Relaxed structures: I-43d Th3Sb4(110) on F-43m BP(110)

1 cell of Th3Sb4(110) on 4 of BP(110), with [1-11] along [1-1-1]; the film is strained by −4.0% and −4.0% in the plane and +3.9% along its normal. The learned potential PET-MAD placed the film on the substrate, for up to three pairs of terminations. DFT then relaxed up to 6 Å on each side of the interface, with the rest of the substrate held and the rest of the film rigid, and the same atoms of each slab alone.

The interface (56 B, 56 P, 28 Sb and 21 Th atoms), relaxed in r2SCAN+rVV10:
161
Lattice="6.4021 4.527 0 -6.4021 4.527 0 0 0 60.48" pbc="T T F"
P 0.001 1.087 7.094
P -3.201 5.614 7.094
P 0.001 5.614 7.094
P 3.201 5.614 7.094
B -1.599 2.029 7.565
B 1.602 2.029 7.565
B -1.6 6.556 7.565
B 1.602 6.556 7.565
B 0 0.004 8.813
P -4.801 3.427 8.836
P -1.6 3.427 8.836
P 1.601 3.427 8.836
P 4.802 3.427 8.836
B -3.201 4.531 8.813
B 0 4.531 8.813
B 3.201 4.531 8.813
P 0.001 1.128 10.433
B -1.599 2.262 10.446
B 1.601 2.262 10.446
P -3.2 5.655 10.433
P 0.001 5.655 10.433
P 3.202 5.655 10.433
B -1.6 6.789 10.446
B 1.602 6.789 10.446
B 0 0 12.039
P -4.802 3.395 12.039
P -1.601 3.395 12.039
P 1.601 3.395 12.039
P 4.802 3.395 12.039
B -3.201 4.527 12.039
B 0 4.527 12.039
B 3.201 4.527 12.039
P 0 1.132 13.64
B -1.6 2.264 13.64
B 1.6 2.264 13.64
P -3.201 5.659 13.64
P 0 5.659 13.64
P 3.201 5.659 13.64
B -1.601 6.79 13.64
B 1.6 6.79 13.64
B 0 0 15.24
P -4.802 3.395 15.24
P -1.601 3.395 15.24
P 1.601 3.395 15.24
P 4.802 3.395 15.24
B -3.201 4.527 15.24
B 0 4.527 15.24
B 3.201 4.527 15.24
P 0 1.132 16.841
B -1.6 2.264 16.841
B 1.6 2.264 16.841
P -3.201 5.659 16.841
P 0 5.659 16.841
P 3.201 5.659 16.841
B -1.601 6.79 16.841
B 1.6 6.79 16.841
B 0 0 18.442
P -4.802 3.395 18.442
P -1.601 3.395 18.442
P 1.601 3.395 18.442
P 4.802 3.395 18.442
B -3.201 4.527 18.442
B 0 4.527 18.442
B 3.201 4.527 18.442
P 0 1.132 20.042
B -1.6 2.264 20.042
B 1.6 2.264 20.042
P -3.201 5.659 20.042
P 0 5.659 20.042
P 3.201 5.659 20.042
B -1.601 6.79 20.042
B 1.6 6.79 20.042
B 0 0 21.643
P -4.802 3.395 21.643
P -1.601 3.395 21.643
P 1.601 3.395 21.643
P 4.802 3.395 21.643
B -3.201 4.527 21.643
B 0 4.527 21.643
B 3.201 4.527 21.643
B 1.603 2.262 23.242
P -3.205 5.656 23.239
P -0.003 5.657 23.244
B -1.601 6.789 23.22
B 1.591 6.789 23.25
P -0.002 1.133 23.257
B -1.601 2.266 23.254
P 3.2 5.663 23.251
P 1.599 3.404 24.836
B -3.222 4.504 24.83
B 0.005 4.519 24.844
P -1.599 7.907 24.814
B -0.008 0.011 24.877
P -1.6 3.399 24.861
B 3.207 4.528 24.855
P 1.582 7.913 24.862
B -1.602 6.685 26.324
B 1.604 2.3 26.446
P -3.24 5.646 26.402
P -0.01 1.171 26.512
B -1.611 2.315 26.501
P 0.017 5.602 26.474
P 3.215 5.706 26.471
B 1.58 6.775 26.471
P -1.603 7.81 27.848
B 3.294 4.46 27.925
B -3.284 4.545 28.009
B -0.072 8.964 28.005
P -1.623 3.483 28.129
P 1.629 3.481 28.054
P 1.561 7.871 28.127
B -0.018 4.59 28.174
Sb -3.66 6.186 29.608
Sb 5.053 5.137 29.974
Th -0.493 6.569 30.137
Th -3.029 3.124 30.625
Sb 1.826 4.889 31.62
Th 0.969 1.921 32.115
Sb -2.396 5.696 32.625
Sb 0.79 7.963 32.749
Th 4.135 4.165 33.614
Sb -1.545 2.667 33.696
Th 0.157 5.306 34.444
Sb 1.767 2.619 35.154
Th -3.82 4.152 35.276
Sb 2.753 5.714 36.211
Sb -0.449 7.98 36.154
Th -0.616 1.89 37.091
Sb -1.413 4.887 37.273
Th 3.391 3.035 37.915
Sb -4.586 4.882 38.55
Th 0.991 6.415 38.751
Sb 3.998 5.678 39.625
Sb 0.798 3.414 39.669
Th -2.212 4.153 40.544
Sb -1.383 7.145 40.746
Th 0.186 0.772 41.38
Sb 1.789 7.152 42.025
Th 2.582 4.152 42.206
Sb -0.449 3.453 43.083
Sb -3.649 5.714 43.14
Th -0.616 6.417 44.02
Sb 4.99 4.887 44.202
Th -3.011 3.035 44.844
Sb 1.816 4.882 45.48
Th 0.991 1.888 45.68
Sb -2.404 5.678 46.554
Sb 0.798 7.941 46.599
Th 4.19 4.153 47.473
Sb -1.384 2.618 47.675
Th 0.162 5.29 48.336
Sb 1.703 2.58 48.884
Th -3.702 4.233 49.207
Sb 2.829 5.727 49.908
Sb -0.34 8.017 49.917
Th -0.668 1.803 51.084
Sb -1.196 4.851 51.314
Th 3.395 2.991 51.524
Th 1.239 6.579 52.357
Sb -4.539 5.052 52.541
Sb 3.846 5.308 53.492

The strained slab of I-43d Th3Sb4(110) alone (28 Sb and 21 Th atoms), relaxed in r2SCAN+rVV10:
49
Lattice="6.4021 4.527 0 -6.4021 4.527 0 0 0 38.4" pbc="T T F"
Sb -3.63 5.281 7.062
Sb 4.789 5.044 8.027
Th -1.014 6.566 8.141
Th -3.203 2.946 9.007
Sb 1.384 4.822 9.287
Th 0.892 1.764 9.541
Sb -2.606 5.684 10.578
Sb 0.528 7.949 10.627
Th 3.902 4.185 11.403
Sb -1.521 2.568 11.661
Th -0.002 5.28 12.275
Sb 1.595 2.593 12.907
Th -3.979 4.138 13.092
Sb 2.593 5.7 14.027
Sb -0.609 7.966 13.97
Th -0.776 1.876 14.907
Sb -1.572 4.873 15.089
Th 3.231 3.021 15.73
Sb -4.746 4.868 16.366
Th 0.831 6.401 16.567
Sb 3.839 5.665 17.44
Sb 0.638 3.401 17.485
Th -2.372 4.139 18.359
Sb -1.543 7.131 18.561
Th 0.027 0.759 19.196
Sb 1.63 7.138 19.84
Th 2.423 4.138 20.022
Sb -0.609 3.439 20.899
Sb -3.809 5.7 20.956
Th -0.776 6.403 21.836
Sb 4.83 4.873 22.018
Th -3.171 3.021 22.66
Sb 1.656 4.868 23.296
Th 0.831 1.874 23.496
Sb -2.563 5.665 24.37
Sb 0.638 7.928 24.415
Th 4.03 4.139 25.289
Sb -1.543 2.604 25.491
Th 0.002 5.276 26.152
Sb 1.543 2.566 26.7
Th -3.862 4.219 27.022
Sb 2.67 5.713 27.724
Sb -0.499 8.003 27.733
Th -0.828 1.789 28.9
Sb -1.355 4.837 29.129
Th 3.236 2.977 29.34
Th 1.079 6.565 30.173
Sb -4.698 5.038 30.356
Sb 3.686 5.294 31.308
